Relaxed structures from a DFT study of the hcp Ru(0001) / 3 atomic planes of N-terminated rock-salt TiN(111) / CsCl-type RuAl(110) junction

They can include metastable forms and reference structures, such as a clean host or a free molecule. Learned potentials proposed many of the starting structures, and made any amorphous part.

The stack (Al30N20Ru90Ti10), relaxed in r2SCAN under constraints:
150
Lattice="5.2905 0 0 0 14.3912 0 0 0 36" pbc="T T F"
Ru 0 1.591 6.5
Ru 2.645 1.591 6.5
Ru 1.323 3.989 6.5
Ru 3.968 3.989 6.5
Ru 0 6.388 6.5
Ru 2.645 6.388 6.5
Ru 1.323 8.786 6.5
Ru 3.968 8.786 6.5
Ru 0 11.185 6.5
Ru 2.645 11.185 6.5
Ru 1.323 13.584 6.5
Ru 3.968 13.584 6.5
Ru 0 0.008 8.63
Ru 2.645 0.008 8.63
Ru 1.323 2.407 8.63
Ru 3.968 2.407 8.63
Ru 0 4.805 8.63
Ru 2.645 4.805 8.63
Ru 1.323 7.204 8.63
Ru 3.968 7.204 8.63
Ru 0 9.602 8.63
Ru 2.645 9.602 8.63
Ru 1.323 12.001 8.63
Ru 3.968 12.001 8.63
Ru 3.958 8.762 10.724
Ru 2.64 11.176 10.738
Ru 5.281 11.182 10.738
Ru 1.319 13.58 10.711
Ru 3.962 13.586 10.746
Ru 0.001 1.594 10.762
Ru 2.642 1.6 10.757
Ru 1.319 3.991 10.752
Ru 3.966 4.008 10.767
Ru 2.647 6.381 10.792
Ru 5.281 6.387 10.79
Ru 1.313 8.776 10.761
Ru 3.95 11.998 12.824
Ru 2.66 0.018 12.868
Ru 5.265 0 12.873
Ru 1.326 2.395 12.877
Ru 3.978 2.374 12.908
Ru 1.318 7.195 12.912
Ru 2.619 9.619 12.878
Ru 5.271 9.617 12.863
Ru 1.318 11.951 12.859
Ru 0.027 4.826 12.968
Ru 2.608 4.805 12.958
Ru 3.962 7.149 12.978
Ru 3.948 8.813 14.929
Ru 1.313 13.543 14.865
Ru 2.671 1.504 15.002
Ru 5.266 1.501 15.009
Ru 3.963 3.944 14.964
Ru 1.294 8.903 14.967
Ru 2.597 11.179 15.014
Ru 5.27 11.167 14.969
Ru 3.967 13.589 15.035
Ru 1.339 3.934 15.119
Ru 2.687 6.369 15.125
Ru 5.238 6.426 15.172
N 1.381 7.429 16.3
N 3.969 11.983 16.34
N 4.014 0.608 16.53
N 1.345 2.098 16.46
N 1.243 10.526 16.52
N 3.951 6.301 16.841
N 1.23 13.392 16.798
N 3.941 3.402 16.877
N 1.446 4.784 16.931
N 3.951 8.948 16.897
Ti 2.109 9.005 17.574
Ti 2.222 0.411 17.652
Ti 4.954 4.857 17.686
Ti 4.761 10.488 17.704
Ti 4.865 1.984 17.819
Ti 2.278 3.296 17.904
Ti 2.023 11.954 17.912
Ti 4.869 13.488 17.869
Ti 2.246 6.124 18.074
Ti 4.641 7.681 18.283
N 3.063 13.4 18.693
N 0.495 9.173 18.799
N 0.529 0.486 18.931
N 3.232 1.844 19.029
N 0.489 6.158 18.976
N 2.801 7.823 18.999
N 3.033 10.573 19.046
N 0.322 11.973 18.962
N 0.474 3.27 19.06
N 3.229 4.85 19.209
Ru 1.503 4.401 20.417
Al 2.521 9.159 20.415
Al 4.251 11.576 20.431
Ru 5.056 1.9 20.459
Ru 3.36 13.972 20.53
Ru 3.258 6.676 20.623
Ru 1.643 11.519 20.594
Al 0.764 13.908 20.596
Al 2.398 2.01 20.707
Al 4.224 4.294 20.709
Al 0.592 6.773 20.749
Ru 5.19 9.164 20.686
Ru 1.56 0.756 22.637
Ru 1.584 8 22.646
Ru 3.397 10.327 22.573
Ru 5.096 12.757 22.596
Al 0.682 3.139 22.711
Ru 3.315 3.152 22.667
Ru 5.1 5.51 22.693
Al 4.199 7.902 22.75
Al 0.746 10.406 22.741
Al 2.472 12.741 22.661
Al 4.214 0.763 22.757
Al 2.437 5.562 22.768
Al 2.451 1.938 24.79
Ru 5.098 1.955 24.796
Ru 1.574 4.342 24.803
Al 4.213 4.345 24.806
Ru 3.344 6.749 24.815
Al 0.712 6.758 24.78
Al 2.488 9.159 24.771
Ru 5.128 9.152 24.795
Al 4.24 11.543 24.75
Ru 1.6 11.556 24.792
Al 0.675 13.936 24.768
Ru 3.323 13.931 24.788
Ru 1.58 0.753 26.883
Al 4.226 0.753 26.883
Al 0.699 3.151 26.883
Ru 3.344 3.151 26.883
Al 2.462 5.55 26.883
Ru 5.107 5.55 26.883
Ru 1.58 7.948 26.883
Al 4.226 7.948 26.883
Al 0.699 10.347 26.883
Ru 3.344 10.347 26.883
Al 2.462 12.745 26.883
Ru 5.107 12.745 26.883
Al 2.462 1.952 28.988
Ru 5.107 1.952 28.988
Ru 1.58 4.35 28.988
Al 4.226 4.35 28.988
Al 0.699 6.749 28.988
Ru 3.344 6.749 28.988
Al 2.462 9.148 28.988
Ru 5.107 9.148 28.988
Ru 1.58 11.546 28.988
Al 4.226 11.546 28.988
Al 0.699 13.945 28.988
Ru 3.344 13.945 28.988

The stack (Al30N20Ru90Ti10), relaxed in r2SCAN under constraints:
150
Lattice="5.2905 0 0 0 14.3912 0 0 0 36" pbc="T T F"
Ru 0 1.591 6.5
Ru 2.645 1.591 6.5
Ru 1.323 3.989 6.5
Ru 3.968 3.989 6.5
Ru 0 6.388 6.5
Ru 2.645 6.388 6.5
Ru 1.323 8.786 6.5
Ru 3.968 8.786 6.5
Ru 0 11.185 6.5
Ru 2.645 11.185 6.5
Ru 1.323 13.584 6.5
Ru 3.968 13.584 6.5
Ru 0 0.008 8.63
Ru 2.645 0.008 8.63
Ru 1.323 2.407 8.63
Ru 3.968 2.407 8.63
Ru 0 4.805 8.63
Ru 2.645 4.805 8.63
Ru 1.323 7.204 8.63
Ru 3.968 7.204 8.63
Ru 0 9.602 8.63
Ru 2.645 9.602 8.63
Ru 1.323 12.001 8.63
Ru 3.968 12.001 8.63
Ru 1.312 3.973 10.717
Ru 2.637 6.394 10.745
Ru 5.282 6.378 10.746
Ru 3.969 8.794 10.731
Ru 3.967 13.577 10.742
Ru 2.636 1.593 10.768
Ru 5.287 1.596 10.766
Ru 3.958 3.983 10.756
Ru 1.32 8.794 10.75
Ru 0.007 11.189 10.788
Ru 2.651 11.184 10.767
Ru 1.323 13.582 10.768
Ru 1.302 7.2 12.838
Ru 2.649 0.042 12.907
Ru 5.279 0.018 12.895
Ru 1.318 2.361 12.943
Ru 3.949 2.396 12.877
Ru 2.628 4.817 12.862
Ru 5.258 4.804 12.884
Ru 3.968 7.165 12.874
Ru 0.032 9.622 12.907
Ru 2.634 9.58 12.9
Ru 1.328 11.961 12.942
Ru 4.002 11.989 12.907
Ru 1.286 3.985 14.925
Ru 3.966 8.733 14.913
Ru 2.774 11.119 14.95
Ru 1.321 13.59 14.932
Ru 3.924 4.061 14.978
Ru 5.224 6.335 15.016
Ru 2.622 6.355 14.963
Ru 3.975 13.623 14.953
Ru 0.02 1.564 15.066
Ru 2.553 1.573 15.13
Ru 1.359 8.767 15.064
Ru 0.155 11.232 15.402
N 3.968 2.508 16.283
N 1.294 7.088 16.333
N 3.85 5.572 16.511
N 1.177 9.913 16.702
N 3.825 11.291 16.748
N 1.208 1.291 16.797
N 3.803 8.411 16.849
N 1.137 12.717 16.761
N 1.198 3.96 16.89
N 3.933 14.094 16.895
Ti 4.659 4.024 17.61
Ti 2.051 5.493 17.629
Ti 2.165 14.207 17.672
Ti 4.727 9.778 17.824
Ti 2.139 11.322 17.82
Ti 2.089 8.467 17.879
Ti 4.756 12.634 17.913
Ti 4.761 1.104 18.014
Ti 4.543 6.946 17.954
Ti 1.88 2.674 18.258
N 3.018 4.167 18.782
N 0.32 8.307 18.814
N 3.013 1.137 18.927
N 0.033 2.796 18.975
N 2.836 6.925 18.958
N 2.982 9.833 19.046
N 0.254 5.537 19.075
N 0.442 11.253 19.075
N 2.968 12.671 19.075
N 0.447 14.251 19.187
Al 5.029 4.138 20.422
Al 1.457 6.557 20.402
Ru 4.004 13.797 20.422
Ru 2.242 11.311 20.496
Ru 0.466 1.665 20.602
Ru 4.131 6.509 20.621
Ru 0.576 8.966 20.596
Al 3.089 1.762 20.722
Ru 2.402 4.153 20.67
Al 3.28 8.908 20.681
Al 4.89 11.399 20.743
Al 1.425 13.688 20.704
Ru 4.08 2.993 22.644
Ru 0.608 5.325 22.582
Ru 2.29 7.746 22.623
Ru 2.308 0.517 22.691
Al 1.406 2.902 22.746
Al 3.242 5.392 22.749
Al 4.958 7.735 22.695
Ru 4.057 10.158 22.68
Al 3.175 12.539 22.73
Ru 0.521 12.555 22.686
Al 4.936 0.568 22.774
Al 1.428 10.162 22.794
Ru 0.55 1.752 24.824
Al 3.206 1.759 24.789
Ru 2.331 4.148 24.806
Al 4.981 4.156 24.777
Al 1.439 6.538 24.772
Ru 4.09 6.55 24.81
Ru 0.526 8.932 24.81
Al 3.167 8.934 24.79
Al 4.949 11.339 24.813
Ru 2.304 11.352 24.818
Al 1.42 13.744 24.818
Ru 4.069 13.741 24.816
Ru 2.311 0.55 26.899
Al 4.956 0.55 26.899
Al 1.429 2.949 26.899
Ru 4.074 2.949 26.899
Ru 0.547 5.348 26.899
Al 3.192 5.348 26.899
Ru 2.311 7.746 26.899
Al 4.956 7.746 26.899
Al 1.429 10.145 26.899
Ru 4.074 10.145 26.899
Ru 0.547 12.543 26.899
Al 3.192 12.543 26.899
Ru 0.547 1.75 29.003
Al 3.192 1.75 29.003
Ru 2.311 4.148 29.003
Al 4.956 4.148 29.003
Al 1.429 6.547 29.003
Ru 4.074 6.547 29.003
Ru 0.547 8.945 29.003
Al 3.192 8.945 29.003
Ru 2.311 11.344 29.003
Al 4.956 11.344 29.003
Al 1.429 13.742 29.003
Ru 4.074 13.742 29.003

The stack (Al30N20Ru90Ti10), relaxed in r2SCAN under constraints:
150
Lattice="5.2905 0 0 0 14.3912 0 0 0 36" pbc="T T F"
Ru 0 1.591 6.5
Ru 2.645 1.591 6.5
Ru 1.323 3.989 6.5
Ru 3.968 3.989 6.5
Ru 0 6.388 6.5
Ru 2.645 6.388 6.5
Ru 1.323 8.786 6.5
Ru 3.968 8.786 6.5
Ru 0 11.185 6.5
Ru 2.645 11.185 6.5
Ru 1.323 13.584 6.5
Ru 3.968 13.584 6.5
Ru 0 0.008 8.63
Ru 2.645 0.008 8.63
Ru 1.323 2.407 8.63
Ru 3.968 2.407 8.63
Ru 0 4.805 8.63
Ru 2.645 4.805 8.63
Ru 1.323 7.204 8.63
Ru 3.968 7.204 8.63
Ru 0 9.602 8.63
Ru 2.645 9.602 8.63
Ru 1.323 12.001 8.63
Ru 3.968 12.001 8.63
Ru 1.321 3.982 10.738
Ru 3.965 8.77 10.717
Ru 0 11.18 10.745
Ru 2.64 11.185 10.742
Ru 1.324 13.583 10.722
Ru 2.644 1.594 10.779
Ru 5.287 1.597 10.78
Ru 3.963 3.991 10.765
Ru 2.64 6.386 10.768
Ru 5.282 6.388 10.769
Ru 1.318 8.779 10.755
Ru 3.97 13.593 10.762
Ru 3.972 11.982 12.825
Ru 0 0.026 12.894
Ru 2.665 0.013 12.907
Ru 1.315 2.382 12.888
Ru 0.002 4.792 12.91
Ru 2.634 4.815 12.916
Ru 3.95 7.147 12.923
Ru 1.314 7.194 12.884
Ru 0.014 9.613 12.879
Ru 2.631 9.61 12.862
Ru 1.318 11.963 12.885
Ru 3.966 2.368 12.955
Ru 3.962 8.787 14.882
Ru 1.33 13.534 14.935
Ru 1.303 3.997 14.958
Ru 3.948 3.953 14.986
Ru 5.23 6.351 15.036
Ru 1.312 8.874 15.011
Ru 2.619 11.135 14.984
Ru 0.049 11.151 15.015
Ru 3.984 13.541 14.979
Ru 2.649 1.5 15.138
Ru 2.684 6.386 15.104
Ru 0.039 1.498 15.187
N 1.249 7.338 16.306
N 3.957 11.925 16.306
N 3.959 0.57 16.449
N 1.344 10.447 16.533
N 1.351 1.708 16.801
N 3.962 6.133 16.755
N 3.965 8.901 16.822
N 3.897 3.283 16.906
N 1.333 4.614 16.874
N 1.318 13.331 16.905
Ti 3.195 13.443 17.528
Ti 0.353 3.165 17.716
Ti 0.424 9.022 17.742
Ti 3.036 4.733 17.841
Ti 0.398 6.024 17.838
Ti 3.17 10.372 17.804
Ti 3.187 7.548 18.008
Ti 0.624 11.9 18
Ti 3.065 1.884 18.052
Ti 0.618 0.331 18.216
N 2.166 9.048 18.766
N 4.715 13.251 18.8
N 4.889 10.386 18.854
N 2.458 0.188 18.957
N 4.808 1.852 18.989
N 4.867 7.558 19.02
N 4.843 4.745 19.084
N 2.091 6.141 19.072
N 2.082 3.116 19.232
N 2.204 11.813 19.213
Ru 3.842 3.562 20.422
Al 2.963 13.26 20.397
Ru 0.334 6.091 20.497
Ru 2.083 1.299 20.609
Ru 2 8.395 20.585
Al 1.133 10.785 20.628
Ru 3.752 10.838 20.587
Ru 0.268 13.205 20.628
Al 1.129 3.689 20.741
Al 2.974 5.963 20.743
Al 4.583 8.468 20.679
Al 4.765 1.196 20.761
Ru 2.048 12.055 22.649
Ru 0.267 2.456 22.71
Ru 2.055 4.816 22.695
Al 4.689 4.83 22.738
Ru 3.812 7.21 22.687
Ru 0.272 9.6 22.67
Al 2.908 9.636 22.693
Al 4.69 11.986 22.721
Ru 3.786 14.368 22.668
Al 1.156 0.056 22.756
Al 2.929 2.406 22.777
Al 1.159 7.206 22.804
Ru 2.031 1.221 24.832
Al 4.667 1.211 24.806
Al 1.163 3.621 24.831
Ru 3.802 3.624 24.827
Ru 0.279 6.01 24.829
Al 2.924 6.027 24.825
Ru 2.058 8.434 24.823
Al 4.7 8.42 24.816
Al 1.161 10.824 24.786
Ru 3.802 10.817 24.815
Ru 0.258 13.209 24.82
Al 2.906 13.214 24.817
Al 1.157 0.021 26.913
Ru 3.802 0.021 26.913
Ru 0.275 2.42 26.913
Al 2.92 2.42 26.913
Ru 2.039 4.818 26.913
Al 4.684 4.818 26.913
Al 1.157 7.217 26.913
Ru 3.802 7.217 26.913
Ru 0.275 9.615 26.913
Al 2.92 9.615 26.913
Ru 2.039 12.014 26.913
Al 4.684 12.014 26.913
Ru 2.039 1.221 29.017
Al 4.684 1.221 29.017
Al 1.157 3.619 29.017
Ru 3.802 3.619 29.017
Ru 0.275 6.018 29.017
Al 2.92 6.018 29.017
Ru 2.039 8.416 29.017
Al 4.684 8.416 29.017
Al 1.157 10.815 29.017
Ru 3.802 10.815 29.017
Ru 0.275 13.213 29.017
Al 2.92 13.213 29.017

The stack (Al29N20Ru89Ti10), relaxed in r2SCAN under constraints:
148
Lattice="5.2905 0 0 0 14.3912 0 0 0 36" pbc="T T F"
Ru 0 1.591 6.5
Ru 2.645 1.591 6.5
Ru 1.323 3.989 6.5
Ru 3.968 3.989 6.5
Ru 0 6.388 6.5
Ru 2.645 6.388 6.5
Ru 1.323 8.786 6.5
Ru 3.968 8.786 6.5
Ru 0 11.185 6.5
Ru 2.645 11.185 6.5
Ru 1.323 13.584 6.5
Ru 3.968 13.584 6.5
Ru 0 0.008 8.63
Ru 2.645 0.008 8.63
Ru 1.323 2.407 8.63
Ru 3.968 2.407 8.63
Ru 0 4.805 8.63
Ru 2.645 4.805 8.63
Ru 1.323 7.204 8.63
Ru 3.968 7.204 8.63
Ru 0 9.602 8.63
Ru 2.645 9.602 8.63
Ru 1.323 12.001 8.63
Ru 3.968 12.001 8.63
Ru 2.641 1.58 10.732
Ru 1.318 3.981 10.747
Ru 5.288 6.389 10.745
Ru 5.284 1.586 10.764
Ru 3.963 3.974 10.752
Ru 2.644 6.386 10.755
Ru 1.318 8.783 10.767
Ru 3.97 8.791 10.764
Ru 2.645 11.193 10.767
Ru 5.289 11.176 10.759
Ru 1.318 13.586 10.766
Ru 3.961 13.585 10.764
Ru 5.286 0.012 12.885
Ru 1.302 2.402 12.892
Ru 3.997 2.4 12.907
Ru 2.648 4.794 12.864
Ru 5.27 4.773 12.867
Ru 1.347 7.186 12.897
Ru 3.954 7.211 12.894
Ru 0 9.587 12.918
Ru 2.645 9.589 12.911
Ru 1.324 12.013 12.911
Ru 3.972 12.015 12.916
Ru 2.638 14.355 12.93
Ru 2.651 1.601 14.919
Ru 1.332 4.001 14.911
Ru 5.275 6.337 14.9
Ru 4.003 3.963 15.022
Ru 2.634 6.394 15.032
Ru 1.327 8.73 14.959
Ru 4.009 8.767 14.986
Ru 2.646 11.114 14.969
Ru 5.271 11.244 14.972
Ru 5.286 1.677 15.119
Ru 1.337 13.617 15.06
Ru 3.932 13.574 15.058
N 2.62 4.686 16.434
N 5.262 0.117 16.48
N 5.129 3.114 16.668
N 2.531 7.572 16.739
N 2.656 13.206 16.706
N 5.215 8.911 16.755
N 2.739 1.661 16.891
N 5.216 6.062 16.879
N 2.583 10.325 16.868
N 5.178 11.742 16.929
Ti 1.664 3.153 17.44
Ti 1.675 0.234 17.624
Ti 1.677 6.032 17.675
Ti 4.255 7.465 17.712
Ti 1.668 11.779 17.682
Ti 1.55 8.921 17.824
Ti 4.452 4.592 17.927
Ti 4.297 10.371 17.884
Ti 4.362 13.185 18.027
Ti 4.299 1.729 18.05
N 0.964 4.525 18.877
N 0.907 1.771 18.984
N 3.361 6.005 19.028
N 0.896 13.275 19.038
N 3.393 0.178 19.126
N 3.455 3.186 19.094
N 0.814 10.242 19.145
N 3.335 11.781 19.148
N 0.851 7.483 19.178
N 3.431 8.896 19.256
Ru 5.264 0.384 20.126
Al 2.588 4.574 20.097
Al 2.566 7.383 20.145
Ru 2.507 1.659 20.189
Ru 0.054 3.147 20.163
Al 5.128 8.774 20.197
Al 2.474 10.424 20.19
Ru 0.035 11.821 20.233
Ru 5.218 5.787 20.271
Al 2.501 13.169 20.271
Ru 1.547 4.425 22.29
Ru 3.494 14.147 22.346
Ru 5.123 2.037 22.414
Al 4.231 4.495 22.402
Ru 3.452 6.902 22.366
Ru 1.696 11.629 22.361
Al 0.795 6.929 22.465
Ru 0.02 9.444 22.465
Al 4.222 11.729 22.513
Al 0.852 14.048 22.459
Al 2.519 2.107 22.621
Al 2.664 9.247 22.597
Ru 3.451 3.322 24.544
Al 2.545 5.696 24.493
Ru 5.208 5.681 24.534
Al 4.331 8.083 24.522
Al 2.58 12.898 24.511
Ru 5.219 12.89 24.539
Ru 1.647 0.884 24.56
Al 4.287 0.886 24.585
Al 0.795 3.288 24.552
Ru 1.67 8.086 24.567
Al 0.858 10.517 24.611
Ru 3.469 10.495 24.587
Al 2.562 2.099 26.646
Ru 5.208 2.099 26.646
Ru 1.681 4.497 26.646
Al 4.326 4.497 26.646
Al 0.799 6.896 26.646
Ru 3.444 6.896 26.646
Al 2.562 9.294 26.646
Ru 5.208 9.294 26.646
Ru 1.681 11.693 26.646
Al 4.326 11.693 26.646
Al 0.799 14.091 26.646
Ru 3.444 14.091 26.646
Ru 1.681 0.899 28.75
Al 4.326 0.899 28.75
Al 0.799 3.298 28.75
Ru 3.444 3.298 28.75
Al 2.562 5.696 28.75
Ru 5.208 5.696 28.75
Ru 1.681 8.095 28.75
Al 4.326 8.095 28.75
Al 0.799 10.493 28.75
Ru 3.444 10.493 28.75
Al 2.562 12.892 28.75
Ru 5.208 12.892 28.75

The stack (Al30N20Ru89Ti10), relaxed in r2SCAN under constraints:
149
Lattice="5.2905 0 0 0 14.3912 0 0 0 36" pbc="T T F"
Ru 0 1.591 6.5
Ru 2.645 1.591 6.5
Ru 1.323 3.989 6.5
Ru 3.968 3.989 6.5
Ru 0 6.388 6.5
Ru 2.645 6.388 6.5
Ru 1.323 8.786 6.5
Ru 3.968 8.786 6.5
Ru 0 11.185 6.5
Ru 2.645 11.185 6.5
Ru 1.323 13.584 6.5
Ru 3.968 13.584 6.5
Ru 0 0.008 8.63
Ru 2.645 0.008 8.63
Ru 1.323 2.407 8.63
Ru 3.968 2.407 8.63
Ru 0 4.805 8.63
Ru 2.645 4.805 8.63
Ru 1.323 7.204 8.63
Ru 3.968 7.204 8.63
Ru 0 9.602 8.63
Ru 2.645 9.602 8.63
Ru 1.323 12.001 8.63
Ru 3.968 12.001 8.63
Ru 1.314 3.971 10.711
Ru 3.961 3.982 10.745
Ru 2.643 6.393 10.738
Ru 5.283 6.381 10.738
Ru 3.967 8.802 10.739
Ru 0 1.597 10.754
Ru 2.64 1.59 10.76
Ru 1.318 8.796 10.754
Ru 2.65 11.179 10.798
Ru 5.289 11.192 10.791
Ru 1.323 13.582 10.77
Ru 3.965 13.556 10.755
Ru 2.637 4.812 12.846
Ru 1.311 7.178 12.816
Ru 2.654 0.034 12.895
Ru 5.273 0.034 12.869
Ru 1.324 2.357 12.924
Ru 3.963 2.394 12.857
Ru 5.262 4.808 12.868
Ru 3.965 7.161 12.86
Ru 0.023 9.647 12.932
Ru 2.618 9.619 12.915
Ru 1.344 11.961 12.939
Ru 3.971 11.951 12.95
Ru 1.302 3.98 14.903
Ru 2.639 6.327 14.949
Ru 3.948 8.73 14.888
Ru 1.326 13.612 14.893
Ru 3.995 13.606 14.938
Ru 0.044 1.542 15.037
Ru 3.942 4.042 14.957
Ru 5.245 6.346 14.992
Ru 1.319 8.685 15.035
Ru 2.578 1.585 15.108
Ru 0.253 11.178 15.364
N 4.002 2.496 16.264
N 1.332 7.039 16.347
N 3.894 5.553 16.489
N 1.289 9.881 16.619
N 1.285 12.666 16.639
N 3.983 11.278 16.681
N 1.274 1.258 16.759
N 3.886 8.372 16.8
N 1.268 3.942 16.867
N 4.049 14.085 16.855
Ti 4.725 3.996 17.563
Ti 2.102 5.475 17.641
Ti 2.271 14.167 17.614
Ti 4.839 9.763 17.726
Ti 2.321 11.283 17.662
Ti 2.169 8.454 17.81
Ti 4.896 12.581 17.817
Ti 4.622 6.922 17.918
Ti 4.857 1.074 17.991
Ti 1.964 2.643 18.217
N 3.101 4.137 18.754
N 0.406 8.298 18.765
N 3.099 1.097 18.888
N 0.118 2.776 18.935
N 2.919 6.916 18.93
N 0.344 5.524 19.04
N 3.078 9.821 18.963
N 0.571 11.244 19.004
N 3.102 12.635 18.973
N 0.557 14.232 19.139
Ru 4.073 13.783 20.347
Al 5.125 4.125 20.379
Al 1.558 6.556 20.376
Ru 2.346 11.316 20.397
Ru 0.68 8.974 20.524
Ru 0.558 1.655 20.565
Ru 2.497 4.14 20.638
Ru 4.236 6.501 20.577
Al 3.378 8.908 20.608
Al 3.184 1.747 20.677
Al 4.996 11.395 20.663
Al 1.505 13.684 20.667
Ru 0.707 5.319 22.538
Ru 2.403 0.507 22.645
Ru 4.175 2.985 22.597
Ru 2.393 7.749 22.567
Al 5.063 7.736 22.637
Ru 4.162 10.154 22.613
Ru 0.616 12.543 22.628
Al 5.03 0.555 22.722
Al 1.499 2.891 22.702
Al 3.341 5.391 22.703
Al 1.535 10.16 22.729
Al 3.272 12.528 22.663
Al 3.305 1.751 24.738
Al 5.08 4.15 24.727
Al 1.541 6.536 24.717
Al 3.27 8.933 24.731
Ru 0.648 1.744 24.773
Ru 2.43 4.143 24.754
Ru 4.192 6.548 24.756
Ru 0.628 8.928 24.753
Ru 2.404 11.347 24.759
Al 5.048 11.331 24.755
Al 1.517 13.735 24.763
Ru 4.167 13.73 24.761
Ru 2.411 0.546 26.844
Al 5.056 0.546 26.844
Al 1.529 2.944 26.844
Ru 4.174 2.944 26.844
Ru 0.647 5.343 26.844
Al 3.293 5.343 26.844
Ru 2.411 7.741 26.844
Al 5.056 7.741 26.844
Al 1.529 10.14 26.844
Ru 4.174 10.14 26.844
Ru 0.647 12.538 26.844
Al 3.293 12.538 26.844
Ru 0.647 1.745 28.948
Al 3.293 1.745 28.948
Ru 2.411 4.143 28.948
Al 5.056 4.143 28.948
Al 1.529 6.542 28.948
Ru 4.174 6.542 28.948
Ru 0.647 8.94 28.948
Al 3.293 8.94 28.948
Ru 2.411 11.339 28.948
Al 5.056 11.339 28.948
Al 1.529 13.737 28.948
Ru 4.174 13.737 28.948

The stack (Al29N20Ru89Ti10), relaxed in r2SCAN under constraints:
148
Lattice="5.2905 0 0 0 14.3912 0 0 0 36" pbc="T T F"
Ru 0 1.591 6.5
Ru 2.645 1.591 6.5
Ru 1.323 3.989 6.5
Ru 3.968 3.989 6.5
Ru 0 6.388 6.5
Ru 2.645 6.388 6.5
Ru 1.323 8.786 6.5
Ru 3.968 8.786 6.5
Ru 0 11.185 6.5
Ru 2.645 11.185 6.5
Ru 1.323 13.584 6.5
Ru 3.968 13.584 6.5
Ru 0 0.008 8.63
Ru 2.645 0.008 8.63
Ru 1.323 2.407 8.63
Ru 3.968 2.407 8.63
Ru 0 4.805 8.63
Ru 2.645 4.805 8.63
Ru 1.323 7.204 8.63
Ru 3.968 7.204 8.63
Ru 0 9.602 8.63
Ru 2.645 9.602 8.63
Ru 1.323 12.001 8.63
Ru 3.968 12.001 8.63
Ru 2.642 1.594 10.729
Ru 5.289 11.166 10.721
Ru 1.316 13.58 10.744
Ru 3.965 13.585 10.741
Ru 5.287 1.594 10.753
Ru 1.323 3.998 10.768
Ru 3.965 3.988 10.774
Ru 2.645 6.384 10.755
Ru 5.287 6.395 10.773
Ru 1.317 8.785 10.772
Ru 3.969 8.787 10.769
Ru 2.644 11.177 10.756
Ru 5.287 0.007 12.837
Ru 1.3 2.414 12.887
Ru 3.998 2.397 12.902
Ru 2.65 4.782 12.919
Ru 5.279 4.784 12.926
Ru 1.332 7.211 12.925
Ru 3.963 7.224 12.93
Ru 5.283 9.545 12.945
Ru 2.643 9.589 12.895
Ru 1.335 12.004 12.869
Ru 3.965 12.018 12.854
Ru 2.636 14.347 12.876
Ru 2.636 1.554 14.878
Ru 5.265 11.191 14.903
Ru 1.352 3.959 14.98
Ru 0.001 6.327 14.98
Ru 2.625 6.433 14.992
Ru 2.644 11.246 14.964
Ru 1.327 13.553 15.016
Ru 3.945 13.551 14.985
Ru 5.272 1.595 15.056
Ru 3.979 3.909 15.05
Ru 1.267 8.761 15.082
Ru 4.012 8.819 15.137
N 2.572 9.745 16.355
N 5.267 14.341 16.381
N 2.658 12.816 16.484
N 5.209 2.845 16.701
N 2.67 4.22 16.696
N 2.652 1.364 16.831
N 0.036 8.549 16.824
N 5.284 5.646 16.913
N 2.579 7.107 16.893
N 5.104 11.305 16.857
Ti 1.673 11.39 17.475
Ti 1.664 2.822 17.617
Ti 4.306 7.075 17.71
Ti 1.744 14.243 17.72
Ti 4.302 1.302 17.763
Ti 1.707 5.625 17.777
Ti 4.449 4.223 18.017
Ti 1.706 8.459 18.032
Ti 4.399 9.894 18.035
Ti 4.341 12.692 18.005
N 3.176 11.288 18.831
N 0.936 12.698 18.761
N 3.382 14.258 18.828
N 0.804 1.148 19.04
N 0.957 4.128 18.991
N 3.551 2.755 19.118
N 3.448 5.573 19.125
N 3.567 8.386 19.112
N 0.689 9.982 19.216
N 0.997 7.155 19.311
Al 2.482 4.123 20.183
Al 1.761 11.285 20.239
Ru 2.404 1.516 20.294
Ru 0.046 5.504 20.33
Al 2.801 6.978 20.256
Al 5.194 8.514 20.32
Ru 5.019 2.071 20.425
Ru 4.438 11.318 20.449
Ru 0.666 13.874 20.356
Al 3.42 13.633 20.601
Ru 0.774 2.979 22.428
Ru 2.494 5.356 22.355
Ru 4.175 7.619 22.409
Ru 0.705 10.079 22.412
Ru 4.286 0.615 22.459
Al 3.371 2.955 22.548
Al 3.373 10.065 22.488
Ru 2.467 12.44 22.451
Al 1.632 0.487 22.582
Al 1.518 7.715 22.626
Al 5.121 12.543 22.593
Al 5.169 5.316 22.726
Ru 2.495 1.724 24.608
Al 5.156 1.728 24.618
Al 1.63 4.13 24.626
Ru 4.258 4.107 24.629
Al 3.365 6.507 24.634
Ru 2.495 8.914 24.614
Al 5.124 8.918 24.582
Al 1.585 11.29 24.595
Ru 4.23 11.297 24.612
Ru 0.712 13.708 24.623
Al 3.353 13.699 24.606
Ru 0.73 6.527 24.665
Al 1.605 0.516 26.711
Ru 4.25 0.516 26.711
Ru 0.723 2.914 26.711
Al 3.368 2.914 26.711
Ru 2.487 5.313 26.711
Al 5.132 5.313 26.711
Al 1.605 7.711 26.711
Ru 4.25 7.711 26.711
Ru 0.723 10.11 26.711
Al 3.368 10.11 26.711
Ru 2.487 12.508 26.711
Al 5.132 12.508 26.711
Ru 2.487 1.715 28.815
Al 5.132 1.715 28.815
Al 1.605 4.113 28.815
Ru 4.25 4.113 28.815
Ru 0.723 6.512 28.815
Al 3.368 6.512 28.815
Ru 2.487 8.911 28.815
Al 5.132 8.911 28.815
Al 1.605 11.309 28.815
Ru 4.25 11.309 28.815
Ru 0.723 13.708 28.815
Al 3.368 13.708 28.815
